Relaxed surfaces of Na6ZnO4 (P63mc)

Miller indices refer to the conventional cell with roughly a = 7.5 Å, c = 5.8 Å. A slab's termination, or an adsorbate's site, needn't be the most stable one. Unless it was free, the lattice is the bulk crystal's, which may come from another functional.

A (10-10) slab (24 Na, 16 O and 4 Zn atoms), relaxed in r2SCAN:
44
Lattice="5.8132 0 0 0 7.5243 0 0 0 26.9045" pbc="T T F"
Na 2.29 3.762 7.455
Na 5.701 1.685 7.967
Na 5.701 5.839 7.967
O 3.55 2.102 8.332
O 3.55 5.423 8.332
Na 2.81 0 8.518
O 0.449 3.762 8.92
Zn 4.288 3.762 9.127
O 0.616 0 9.346
Na 1.931 2.302 9.98
Na 1.931 5.222 9.98
Na 4.728 1.419 10.478
Na 4.728 6.105 10.478
O 3.598 3.762 11.026
Zn 1.284 0 11.239
O 3.228 0 11.46
Na 5.81 3.762 11.621
O 0.628 1.647 12.169
O 0.628 5.877 12.169
Na 2.907 2.158 12.554
Na 2.907 5.366 12.554
Na 4.899 0 13.051
Na 1.993 0 13.853
Na 0 2.158 14.35
Na 0 5.366 14.35
O 3.534 1.647 14.736
O 3.534 5.877 14.736
Na 2.904 3.762 15.283
O 0.322 0 15.445
Zn 4.191 0 15.666
O 0.692 3.762 15.879
Na 1.821 1.419 16.426
Na 1.821 6.105 16.426
Na 4.837 2.302 16.924
Na 4.837 5.222 16.924
O 3.523 0 17.558
Zn 1.381 3.762 17.777
O 3.355 3.762 17.984
Na 5.717 0 18.386
O 0.643 2.102 18.572
O 0.643 5.423 18.572
Na 2.794 1.685 18.938
Na 2.794 5.839 18.938
Na 5.197 3.762 19.449

A (0001) slab (48 Na, 32 O and 8 Zn atoms), relaxed in r2SCAN with the first 36 atoms held:
88
Lattice="7.5243 0 0 0 13.0325 0 0 0 26.4463" pbc="T T F"
Na 1.606 0.927 11.298
Na 5.919 0.927 11.298
Na 3.762 4.662 11.298
Na 2.156 7.443 11.298
Na 5.368 7.443 11.298
Na 0 11.178 11.298
O 3.762 2.172 11.65
O 0 8.688 11.65
O 0 2.459 11.934
O 1.632 5.287 11.934
O 5.892 5.287 11.934
O 3.762 8.976 11.934
O 2.13 11.803 11.934
O 5.394 11.803 11.934
Zn 0 4.344 12.59
Zn 3.762 10.86 12.59
Na 3.762 0.474 13.223
Na 2.292 3.021 13.223
Na 5.233 3.021 13.223
Na 0 6.99 13.223
Na 1.471 9.537 13.223
Na 6.054 9.537 13.223
Na 0 1.854 14.205
Na 2.156 5.589 14.205
Na 5.368 5.589 14.205
Na 3.762 8.37 14.205
Na 1.606 12.105 14.205
Na 5.919 12.105 14.205
O 0 4.344 14.556
O 3.762 10.86 14.556
O 2.13 1.23 14.841
O 5.394 1.23 14.841
O 3.762 4.057 14.841
O 1.632 7.746 14.841
O 5.892 7.746 14.841
O 0 10.573 14.841
Na 2.018 3.432 7.811
Na 5.506 3.432 7.811
Na 0 6.313 7.912
Na 2.033 9.45 7.854
Na 5.491 9.45 7.854
Na 1.855 12.197 8.416
Na 5.669 12.197 8.416
O 0 4.126 8.56
O 3.762 10.815 8.636
Na 0 1.828 8.82
Na 3.762 6.439 8.788
O 0 10.521 8.837
O 3.762 4.096 9.039
O 1.614 7.606 9.021
O 5.911 7.606 9.021
O 2.082 1.307 9.06
O 5.442 1.307 9.06
Zn 3.762 2.146 9.632
Zn 0 8.639 9.647
Na 0 5.97 10.344
Na 3.762 12.567 10.342
Na 1.519 3.594 10.359
Na 6.005 3.594 10.359
Na 2.358 9.971 10.387
Na 5.167 9.971 10.387
Zn 0 8.727 15.482
Zn 3.762 2.141 15.575
Na 1.528 3.528 16.027
Na 5.997 3.528 16.027
Na 0 6.343 16.119
Na 3.762 12.462 16.135
Na 2.176 9.82 16.217
Na 5.348 9.82 16.217
Na 3.762 5.465 16.876
Na 1.51 0.776 17.109
Na 6.014 0.776 17.109
O 0 8.622 17.401
O 3.762 1.972 17.583
O 3.762 8.81 17.741
O 0 2.604 17.763
O 1.722 5.196 17.765
O 5.802 5.196 17.765
O 2.242 11.774 17.853
O 5.282 11.774 17.853
Na 1.871 7.6 18.044
Na 5.653 7.6 18.044
Na 0 10.816 17.961
Zn 0 4.611 18.065
Zn 3.762 10.596 18.198
Na 2.153 3.147 18.652
Na 5.371 3.147 18.652
Na 3.762 0.1 18.867

A (10-11) slab (72 Na, 48 O and 12 Zn atoms), relaxed in r2SCAN with the first 48 atoms held:
132
Lattice="9.5083 0 0 3.554 13.8206 0 0 0 27.8336" pbc="T T F"
Na 8.381 3.611 11.748
Na 5.404 10.521 11.748
Na 5.347 6.4 11.934
Na 11.878 13.31 11.934
Na 4.063 1.75 12.048
Na 10.594 8.661 12.048
O 5.723 0.146 12.107
Na 1.756 3.252 12.092
O 4.037 4.058 12.107
Na 10.101 5.953 12.092
O 2.746 7.057 12.107
Na 8.288 10.162 12.092
O 10.568 10.969 12.107
Na 7.124 12.863 12.092
Zn 1.369 0.59 12.5
Zn 7.9 7.5 12.5
O 9.185 1.638 12.639
O 7.5 5.55 12.639
O 6.208 8.548 12.639
O 4.523 12.461 12.639
Zn 3.146 5.452 13.223
Zn 9.677 12.362 13.223
Na 7.111 1.315 13.599
Na 5.84 4.264 13.599
Na 4.133 8.225 13.599
Na 12.371 11.175 13.599
O 2.571 1.108 13.968
O 1.454 4.723 13.989
O 9.103 8.018 13.968
O 7.985 11.633 13.989
Na 10.158 2.628 14.534
Na 8.888 5.578 14.534
Na 7.181 9.538 14.534
Na 5.91 12.488 14.534
Na 4.697 0.422 14.577
Na 3.533 3.124 14.577
Na 11.228 7.333 14.577
Na 10.065 10.034 14.577
O 4.348 5.97 14.691
Na 6.474 6.886 14.734
O 10.88 12.88 14.691
Na 13.005 13.796 14.734
O 5.814 2.505 15.094
O 2.837 9.415 15.094
Na 2.427 5.142 16.086
Na 8.958 12.052 16.086
Na 2.37 1.021 16.272
Na 8.901 7.931 16.272
Na 7.879 11.879 7.135
Na 1.501 4.509 7.224
Na 11.156 8.896 7.203
Na 1.324 0.578 7.254
Na 7.574 7.377 7.676
Na 7.781 1.546 7.916
O 9.953 2.438 7.899
Na 6.575 4.627 7.908
O 8.747 5.533 7.873
Na 4.957 8.634 7.944
O 7.123 9.521 7.852
O 5.736 12.523 7.895
Na 3.663 11.558 7.994
O 2.773 7.372 8.196
O 10.846 10.78 8.159
Zn 4.064 6.026 8.321
Zn 10.642 12.614 8.315
O 9.231 13.779 8.267
O 3.718 4.219 8.412
Zn 9.072 3.889 8.884
Zn 6.207 10.895 8.9
O 5.7 6.601 9.187
Na 10.219 6.636 9.232
Na 8.921 9.801 9.231
Na 7.211 13.672 9.241
Na 2.286 2.744 9.256
O 12.029 13.319 9.517
O 7.329 3.17 9.594
O 4.5 10.137 9.661
Na 5.251 3.9 10.141
Na 6.568 1.087 10.185
Na 9.543 1.529 10.17
Na 7.749 5.842 10.205
Na 3.573 8.145 10.234
Na 6.624 8.563 10.208
Na 4.763 12.799 10.192
Na 11.943 10.934 10.261
O 10.232 4.423 10.407
O 7.362 11.354 10.415
Na 2.814 5.228 10.516
Na 9.376 12.293 10.56
O 8.834 7.902 10.728
O 2.304 0.996 10.757
Na 7.203 0.653 16.348
O 9.32 1.624 16.309
Na 5.45 4.708 16.285
Na 4.198 7.658 16.279
Na 11.963 11.694 16.345
O 4.615 12.566 16.312
O 7.522 5.62 16.388
O 6.285 8.524 16.391
Zn 4.939 2.14 16.847
Zn 11.475 9.027 16.827
O 3.252 3.231 16.939
Na 7.973 3.357 16.898
Na 4.937 10.401 16.94
O 4.595 0.186 16.988
O 11.087 7.047 16.955
O 9.811 10.114 17.004
Zn 0.198 0.08 17.492
Zn 6.704 6.988 17.596
Na 1.16 2.817 17.861
Na 6.426 12.727 17.875
Na 9.277 5.761 18.049
Na 7.604 9.713 18.075
O 11.669 13.22 18.434
O 2.791 9.267 18.61
O 5.635 2.54 18.657
Na 4.201 4.266 18.746
Na 3.033 7.031 18.721
Na 6.149 0.349 18.784
O 1.52 0.658 18.836
O 5.193 6.316 18.814
O 8.121 7.595 18.826
Na 11.03 11.132 18.776
Na 10.08 8.459 18.894
Na 3.522 1.477 18.958
O 9.052 3.772 18.985
O 5.985 10.903 19
Na 6.971 4.175 19.296
Na 4.873 9.106 19.322
Na 9.06 1.637 19.602
Na 4.449 12.379 19.614
Na 6.768 6.983 20.334

A (10-11) slab (36 Na, 24 O and 6 Zn atoms), relaxed in r2SCAN with the first 22 atoms held:
66
Lattice="7.5243 0 0 3.7622 8.7324 0 0 0 26.8423" pbc="T T F"
Na 3.762 0.394 11.748
Na 3.762 7.443 11.934
Na 7.524 4.424 12.048
Na 2.292 2.9 12.092
Na 5.233 2.9 12.092
O 5.394 5.314 12.107
O 9.654 5.314 12.107
Zn 7.524 1.491 12.5
O 1.632 0.351 12.639
O 5.892 0.351 12.639
Zn 3.762 5.047 13.223
Na 5.919 7.051 13.599
Na 9.13 7.051 13.599
O 7.524 2.8 13.968
O 3.762 3.204 13.989
Na 2.156 1.637 14.534
Na 5.368 1.637 14.534
Na 6.054 4.481 14.577
Na 8.995 4.481 14.577
O 3.762 6.356 14.691
Na 3.762 8.67 14.734
O 7.524 6.331 15.094
Na 3.762 2.3 6.559
Na 7.524 5.107 7.386
Na 7.524 1.066 7.645
O 2.141 1.386 7.815
O 5.384 1.386 7.815
Na 5.872 7.828 7.987
Na 9.177 7.828 7.987
O 5.533 5.411 8.231
O 9.516 5.411 8.231
Zn 3.762 5.976 8.259
Zn 3.762 1.175 8.924
Na 1.774 3.242 9.157
Na 5.75 3.242 9.157
O 3.762 7.684 9.324
O 7.524 8.052 9.657
Na 1.438 0.679 10.236
Na 6.086 0.679 10.236
Na 5.977 6.502 10.263
Na 9.071 6.502 10.263
O 3.762 2.485 10.377
Na 3.762 4.721 10.585
O 7.524 2.487 10.674
Na 3.762 4.314 16.146
O 1.58 0.474 16.344
O 5.944 0.474 16.344
Na 7.524 2.525 16.282
Na 5.31 6.902 16.374
Na 9.739 6.902 16.374
Zn 7.524 5.369 16.818
O 5.89 4.219 16.981
O 9.158 4.219 16.981
Na 7.524 8.479 17.192
Zn 7.524 0.177 17.533
Na 2.161 2.154 17.889
Na 5.364 2.154 17.889
O 3.762 7.118 18.331
O 7.524 6.352 18.501
Na 5.403 5.717 18.764
Na 9.646 5.717 18.764
O 7.524 1.57 18.901
Na 7.524 3.761 18.889
O 3.762 1.137 19.043
Na 1.831 0.132 19.592
Na 5.693 0.132 19.592

A (10-13) slab (72 Na, 48 O and 12 Zn atoms), relaxed in r2SCAN with the first 47 atoms held:
132
Lattice="7.5243 0 0 3.7622 20.3948 0 0 0 25.8357" pbc="T T F"
Na 7.524 17.584 10.996
O 3.762 19.877 10.979
Na 3.762 6.955 11.125
Na 3.762 1.753 11.648
O 1.632 7.735 11.557
O 5.892 7.735 11.557
Na 6.054 12.177 11.58
Na 8.995 12.177 11.58
Na 5.919 14.918 11.789
Na 9.13 14.918 11.789
O 5.394 17.167 11.784
O 9.654 17.167 11.784
Zn 3.762 18.257 12.144
Na 1.606 3.375 12.189
Na 5.919 3.375 12.189
O 3.762 4.669 12.171
Na 7.524 9.736 12.306
O 7.524 5.025 12.363
Na 6.054 19.706 12.374
Na 8.995 19.706 12.374
Zn 7.524 7.019 12.454
O 3.762 13.825 12.481
O 7.524 13.631 12.836
Na 3.762 11.338 12.854
Na 7.524 0.709 12.982
O 2.13 1.489 13.414
O 5.394 1.489 13.414
Na 2.292 5.931 13.438
Na 5.233 5.931 13.438
Na 3.762 15.901 13.505
Na 2.156 8.672 13.646
Na 5.368 8.672 13.646
O 5.892 10.921 13.642
O 9.157 10.921 13.642
Zn 7.524 12.011 14.001
Na 5.919 17.524 14.047
Na 9.13 17.524 14.047
O 3.762 18.818 14.029
Na 3.762 3.49 14.164
Na 5.233 13.46 14.231
Na 9.816 13.46 14.231
O 7.524 19.174 14.22
Zn 3.762 0.773 14.311
O 7.524 7.579 14.338
Na 7.524 5.092 14.711
O 3.762 7.385 14.693
Na 7.524 14.858 14.839
Na 3.762 0.386 6.653
Na 5.785 17.457 7.395
Na 9.264 17.457 7.395
Na 3.762 19.493 7.509
O 5.904 19.838 7.779
O 9.145 19.838 7.779
Na 2.154 7.377 8.029
Na 5.371 7.377 8.029
Na 1.965 4.532 8.147
Na 5.559 4.532 8.147
O 5.781 9.472 8.212
O 9.268 9.472 8.212
Na 3.762 14.891 8.23
O 3.762 17.187 8.264
Zn 7.524 9.938 8.446
O 7.524 5.668 8.743
O 7.524 17.258 8.755
Zn 7.524 19.253 8.758
O 3.762 5.762 8.943
Na 5.456 11.763 8.872
Na 9.593 11.763 8.872
Na 7.524 14.879 9.136
Na 7.524 3.405 9.649
O 5.378 13.987 9.646
O 9.671 13.987 9.646
Na 1.853 0.766 9.701
Na 5.672 0.766 9.701
Na 5.198 18.337 9.77
Na 9.851 18.337 9.77
Na 7.524 7.836 9.869
O 2.098 3.109 9.955
O 5.427 3.109 9.955
Zn 3.762 4.062 10.241
O 7.524 10.826 10.292
Na 2.194 9.656 10.405
Na 5.33 9.656 10.405
Na 3.762 16.025 10.431
Na 1.5 5.583 10.59
Na 6.024 5.583 10.59
O 3.762 11.301 10.578
Zn 3.762 13.291 10.577
O 7.524 19.995 10.6
O 5.35 15.604 15.141
O 9.699 15.604 15.141
Na 5.36 19.889 15.248
Na 9.689 19.889 15.248
Na 7.524 9.694 15.289
Na 1.541 2.401 15.492
Na 5.983 2.401 15.492
O 2.143 4.631 15.5
O 5.381 4.631 15.5
Zn 3.762 5.816 15.815
Na 2.196 11.288 15.91
Na 5.328 11.288 15.91
O 7.524 12.669 15.931
Na 1.597 7.348 16.046
Na 5.928 7.348 16.046
O 3.762 12.877 16.121
Zn 3.762 14.856 16.07
Na 3.762 17.345 16.084
O 3.762 1.524 16.241
O 7.524 1.003 16.699
Na 7.524 17.938 16.9
Na 3.762 3.629 16.954
Na 6.136 14.559 17.092
Na 8.913 14.559 17.092
O 5.979 9.535 17.21
O 9.07 9.535 17.21
O 5.459 18.86 17.415
O 9.59 18.86 17.415
Zn 3.762 19.572 17.514
Na 2.216 0.632 17.634
Na 5.308 0.632 17.634
O 3.762 6.115 17.723
O 7.524 6.721 17.687
Na 3.762 8.547 17.658
Na 7.524 11.246 17.691
Zn 7.524 8.564 17.835
Na 1.7 5.46 17.945
Na 5.824 5.46 17.945
O 3.762 15.398 17.971
O 7.524 15.952 18.069
Na 3.762 13.24 18.334
Na 5.519 16.801 18.549
Na 9.53 16.801 18.549

A (21-30) slab (60 Na, 40 O and 10 Zn atoms), relaxed in r2SCAN:
110
Lattice="5.8132 0 0 0 19.9075 0 0 0 29.2571" pbc="T T F"
Na 5.68 13.994 7.489
Na 2.281 16.15 7.727
Na 2.775 12.196 7.83
O 3.538 14.287 8.028
O 0.629 12.114 8.429
Na 5.182 10.267 8.846
Na 5.691 17.968 8.889
O 0.44 15.709 9.11
O 3.543 17.442 9.105
Zn 4.288 15.609 9.3
Na 1.884 14.004 9.648
Na 4.793 12.975 9.84
Na 5.702 1.258 9.996
O 3.345 11.199 9.979
Na 2.811 19.385 9.954
Zn 1.381 11.354 10.096
Na 2.287 3.397 10.188
O 3.549 1.53 10.475
Na 2.79 8.993 10.595
O 0.637 9.581 10.595
Na 1.927 16.737 10.591
O 0.618 19.117 10.746
O 3.614 14.991 11.112
Na 5.704 5.213 11.33
Na 4.733 17.393 11.346
O 0.448 2.914 11.582
O 3.552 4.679 11.554
O 0.709 12.612 11.55
Na 4.837 10.793 11.725
Na 0.004 14.8 11.706
Zn 4.286 2.849 11.762
Na 1.931 1.186 12.096
Na 2.905 13.028 12.054
Na 4.73 0.18 12.274
Na 5.746 8.28 12.292
Zn 1.289 18.5 12.535
Na 2.84 6.518 12.637
Na 1.857 10.491 12.633
O 3.234 18.422 12.745
O 3.489 8.727 12.781
O 0.634 16.637 12.879
Na 1.928 3.955 13.05
Na 2.915 16.037 13.074
O 0.583 6.285 13.248
O 3.6 2.227 13.562
Na -0.001 12.389 13.746
Na 4.76 4.606 13.786
O 3.534 11.809 13.868
O 0.633 19.755 13.952
Na 5.81 2.023 14.129
O 0.299 9.932 14.213
Zn 4.158 9.948 14.219
Na 4.906 17.907 14.247
Na 2.915 0.2 14.475
Na 1.877 8.274 14.54
Na 4.783 7.367 14.717
Na 0.008 15.442 14.782
Zn 1.252 5.693 15.038
O 3.206 5.709 15.044
Na 2 17.642 15.01
Na 2.903 13.619 15.128
O 3.539 15.795 15.305
O 0.627 3.833 15.389
Na 2.906 3.253 15.512
Na 1.853 11.036 15.471
O 0.693 13.415 15.695
O 3.49 9.356 16.009
Na 4.835 11.687 16.207
Na 0.009 19.512 16.183
O 3.541 18.912 16.378
O 0.582 6.914 16.476
O 0.327 17.127 16.512
Na 4.764 5.151 16.624
Na 5.747 9.123 16.62
Zn 4.195 17.05 16.722
Na 2.839 7.362 16.965
Na 1.824 15.462 16.983
Na 5.812 2.614 17.203
Na 4.838 14.456 17.161
Na 1.931 4.849 17.532
Zn 1.379 12.793 17.495
Na 2.911 0.842 17.552
O 3.615 3.029 17.707
O 0.645 10.963 17.704
O 3.354 12.728 17.675
Na 2.798 10.429 17.927
Na 1.826 18.156 17.911
O 0.707 0.65 18.145
O 3.524 16.432 18.511
O 3.544 6.061 18.662
Na 5.696 6.648 18.662
Na 4.834 18.812 18.666
O 0.643 14.112 18.782
Na 5.193 12.245 19.069
Zn 4.287 4.288 19.161
O 0.439 4.443 19.278
Na 2.795 14.383 19.261
Na 5.717 16.164 19.304
Na 1.887 2.667 19.417
Na 4.79 1.637 19.609
Zn 1.381 0.032 19.957
O 3.346 19.84 20.147
O 0.636 18.107 20.152
Na 2.275 5.375 20.411
Na 2.784 17.581 20.368
O 3.535 3.528 20.828
O 0.631 1.355 21.229
Na 5.682 3.446 21.427
Na 5.187 19.399 21.53
Na 2.774 1.648 21.768

A (20-21) slab (48 Na, 32 O and 8 Zn atoms), relaxed in r2SCAN with the first 34 atoms held:
88
Lattice="7.5243 0 0 3.7622 13.3279 0 0 0 25.892" pbc="T T F"
Na 7.524 1.264 11.096
O 1.632 3.045 11.227
O 5.892 3.045 11.227
O 3.762 9.39 11.214
O 3.762 6.182 11.576
O 7.524 9.498 11.603
O 7.524 5.793 11.687
Na 6.054 7.581 11.716
Na 8.995 7.581 11.716
O 5.394 12.635 11.952
O 9.654 12.635 11.952
Na 7.524 11.775 12.185
Na 2.156 4.878 12.601
Na 5.368 4.878 12.601
Na 5.233 10.348 12.723
Na 9.816 10.348 12.723
Na 2.156 1.435 12.798
Na 5.368 1.435 12.798
Zn 3.762 12.746 13.094
Na 3.762 7.866 13.214
Na 7.524 3.336 13.344
Zn 7.524 9.149 13.568
Na 7.524 6.335 13.938
O 7.524 1.134 14.056
O 5.892 8.116 14.07
O 9.157 8.116 14.07
O 3.762 1.242 14.446
O 3.762 11.253 14.418
O 7.524 10.864 14.529
Na 6.054 12.652 14.558
Na 8.995 12.652 14.558
O 1.632 4.378 14.794
O 5.892 4.378 14.794
Na 3.762 3.518 15.028
Na 7.524 11.952 7.614
Na 3.762 6.452 7.694
Zn 3.762 2.525 8.015
Na 3.762 9.58 8.095
Zn 3.762 12.399 8.107
O 3.762 0.824 8.354
O 3.762 4.234 8.407
O 5.347 11.366 8.429
O 9.702 11.366 8.429
Na 7.524 6.877 8.574
Na 1.27 2.68 8.757
Na 6.254 2.68 8.757
O 7.524 0.799 8.91
O 7.524 4.525 8.853
O 2.192 7.595 8.997
O 5.332 7.595 8.997
Na 2.042 5.412 9.656
Na 5.482 5.412 9.656
Na 5.86 13.265 9.661
Na 9.188 13.265 9.661
Na 5.955 9.666 9.827
Na 9.094 9.666 9.827
Zn 3.762 7.699 10.197
Na 3.762 11.533 10.556
Na 3.762 3.411 10.671
Zn 7.524 4.117 10.754
Na 5.367 9.955 15.34
Na 9.682 9.955 15.34
Na 1.484 2.124 15.49
Na 6.041 2.124 15.49
Na 2.177 6.501 15.562
Na 5.348 6.501 15.562
Zn 7.524 4.503 15.998
Na 3.762 12.976 16.009
Na 7.524 8.491 16.252
Zn 3.762 0.828 16.461
Na 7.524 11.174 16.763
O 7.524 6.252 16.935
O 5.872 13.155 16.958
O 9.177 13.155 16.958
O 7.524 2.933 17.242
O 3.762 2.636 17.337
Na 2.317 4.467 17.4
Na 5.207 4.467 17.4
O 3.762 6.362 17.364
Na 3.762 8.671 17.456
O 5.791 9.491 17.513
O 9.257 9.491 17.513
Na 1.745 1.745 18.131
Na 5.779 1.745 18.131
Na 5.889 7.312 18.181
Na 9.16 7.312 18.181
Na 5.433 11.448 18.292
Na 9.616 11.448 18.292

A (10-12) slab (48 Na, 32 O and 8 Zn atoms), relaxed in r2SCAN with the first 31 atoms held:
88
Lattice="7.5243 0 0 0 14.2702 0 0 0 24.9799" pbc="T T F"
Na 1.471 13.048 10.512
Na 6.054 13.048 10.512
Na 3.762 7.811 10.739
O 1.632 8.641 11.066
O 5.892 8.641 11.066
O 3.762 0.529 11.19
Na 0 10.722 11.549
O 0 0.383 11.567
Na 3.762 2.721 11.935
Na 3.762 12.382 11.883
Zn 0 8.047 12.049
O 3.762 5.681 12.075
O 0 6.059 12.218
Na 1.606 4.401 12.261
Na 5.919 4.401 12.261
O 1.632 12.071 12.719
O 5.892 12.071 12.719
Zn 0 13.199 12.934
Na 2.292 0.395 12.973
Na 5.233 0.395 12.973
Na 2.156 9.842 13.016
Na 5.368 9.842 13.016
Na 2.292 7.097 13.166
Na 5.233 7.097 13.166
Na 0 1.86 13.394
O 2.13 2.69 13.721
O 5.394 2.69 13.721
O 0 8.848 13.845
Na 3.762 4.771 14.204
O 3.762 8.702 14.222
Na 0 6.431 14.538
Na 3.762 1.179 7.315
Na 2.149 7.78 7.629
Na 5.375 7.78 7.629
O 1.73 9.883 7.581
O 5.794 9.883 7.581
Zn 0 10.448 7.727
Na 2.261 12.106 7.829
Na 5.264 12.106 7.829
Na 1.965 5.018 8.093
Na 5.559 5.018 8.093
Na 0 13.991 8.222
O 2.149 0.122 8.372
O 5.375 0.122 8.372
O 0 6.237 8.532
O 3.762 6.35 8.716
Na 0 8.441 9.349
O 0 11.756 9.275
Zn 3.762 13.938 9.434
Na 0 4.16 9.74
Na 2.195 10.355 9.727
Na 5.329 10.355 9.727
O 3.762 11.974 9.658
O 2.094 3.869 10.06
O 5.431 3.869 10.06
Na 1.808 1.572 10.2
Na 5.716 1.572 10.2
Zn 3.762 4.837 10.249
Na 1.511 6.373 10.415
Na 6.013 6.373 10.415
Na 0 11.083 14.568
Zn 3.762 2.182 14.704
O 0 13.883 14.763
Na 2.251 12.646 14.983
Na 5.273 12.646 14.983
O 3.762 0.189 15.108
O 2.137 6.11 15.358
O 5.387 6.11 15.358
Na 1.441 1.181 15.642
Na 6.083 1.181 15.642
Zn 3.762 7.258 15.554
Na 1.609 8.784 15.579
Na 5.915 8.784 15.579
Na 1.574 3.865 15.823
Na 5.95 3.865 15.823
O 3.762 3.136 16.39
O 1.544 11.11 16.459
O 5.98 11.11 16.459
O 0 2.496 16.565
Na 0 12.837 16.816
Na 3.762 5.204 17.033
Na 3.762 10.167 17.081
Zn 0 10.206 17.192
O 0 8.37 17.275
Na 3.762 1.226 17.357
O 3.762 7.83 17.403
Na 1.706 7.159 17.702
Na 5.818 7.159 17.702

A (11-22) slab (60 Na, 40 O and 10 Zn atoms), relaxed in r2SCAN with the first 44 atoms held:
110
Lattice="9.5083 0 0 0 13.0325 0 0 0 27.5164" pbc="T T F"
Na 5.334 1.854 11.888
Na 0.579 4.662 11.888
Na 3.57 9.537 12.01
Na 8.324 10.011 12.01
O 0.794 2.172 12.166
O 5.549 4.344 12.166
O 0.969 8.976 12.391
O 5.723 10.573 12.391
Na 2.92 3.021 12.512
Na 7.674 3.495 12.512
Na 8.817 7.443 12.87
Zn 6.123 8.688 12.91
Zn 1.369 10.86 12.91
Na 4.063 12.105 12.87
Na 8.381 0.927 13.206
Na 3.627 5.589 13.206
Na 1.756 0.474 13.411
Na 6.511 6.042 13.411
O 4.431 7.746 13.389
O 9.185 11.803 13.389
O 4.037 1.23 13.694
O 8.791 5.287 13.694
Na 2.356 8.37 14.188
Na 7.111 11.178 14.188
Na 0.593 3.021 14.31
Na 5.347 3.495 14.31
O 7.326 8.688 14.466
O 2.571 10.86 14.466
O 7.5 2.459 14.692
O 2.746 4.057 14.692
Na 9.451 9.537 14.812
Na 4.697 10.011 14.812
Na 5.84 0.927 15.17
Zn 3.146 2.172 15.21
Zn 7.9 4.344 15.21
Na 1.086 5.589 15.17
Na 5.404 7.443 15.506
Na 0.65 12.105 15.506
O 1.454 1.23 15.689
O 6.208 5.287 15.689
Na 8.288 6.99 15.711
Na 3.533 12.559 15.711
O 1.06 7.746 15.994
O 5.814 11.803 15.994
Na 9.467 8.649 7.115
Na 4.713 10.9 7.115
O 7.347 8.785 7.806
O 2.593 10.764 7.806
Na 5.725 7.308 8.23
Na 0.971 12.241 8.23
Zn 2.672 9.054 8.514
Zn 7.426 10.495 8.514
O 1.178 7.907 8.791
O 5.932 11.641 8.791
Na 7.736 0.269 8.987
Na 2.982 6.247 8.987
O 0.427 1.081 9.254
O 5.181 5.435 9.254
Na 6.429 3.219 9.551
Na 1.675 3.298 9.551
Na 8.555 7.964 9.62
Na 3.801 11.585 9.62
O 3.899 8.515 9.851
O 8.653 11.034 9.851
O 3.809 2.496 10.307
O 8.563 4.02 10.307
Na 5.855 9.443 10.26
Na 1.1 10.106 10.26
Na 2.29 0.953 10.601
Zn 9.019 2.189 10.573
Zn 4.265 4.327 10.573
Na 7.044 5.563 10.601
Na 1.889 7.456 10.957
Na 6.643 12.093 10.957
O 7.376 1.17 11.141
O 2.622 5.346 11.141
Na 4.793 6.882 11.118
Na 0.038 12.667 11.118
O 7.076 7.78 11.422
O 2.322 11.769 11.422
Na 7.212 9.519 16.6
Na 2.457 10.029 16.6
Na 8.896 1.93 16.652
Na 4.142 4.587 16.652
O 4.304 2.154 16.808
O 9.058 4.362 16.808
O 4.572 9 17.011
O 9.326 10.548 17.011
Na 6.497 2.777 17.144
Na 1.743 3.739 17.144
Na 2.94 7.454 17.241
Na 7.695 12.094 17.241
Zn 0.3 8.679 17.526
Zn 5.054 10.87 17.526
Na 2.527 0.964 17.708
Na 7.281 5.552 17.708
Na 5.21 0.464 17.933
Na 0.455 6.052 17.933
O 8.087 7.687 18.011
O 3.333 11.862 18.011
O 7.39 0.987 18.234
O 2.636 5.529 18.234
Na 5.963 8.311 18.628
Na 1.209 11.238 18.628
O 1.537 8.972 19.078
O 6.291 10.577 19.078
Na 8.313 9.503 19.436
Na 3.559 10.046 19.436
Na 2.246 6.953 19.87
Na 7 12.595 19.87
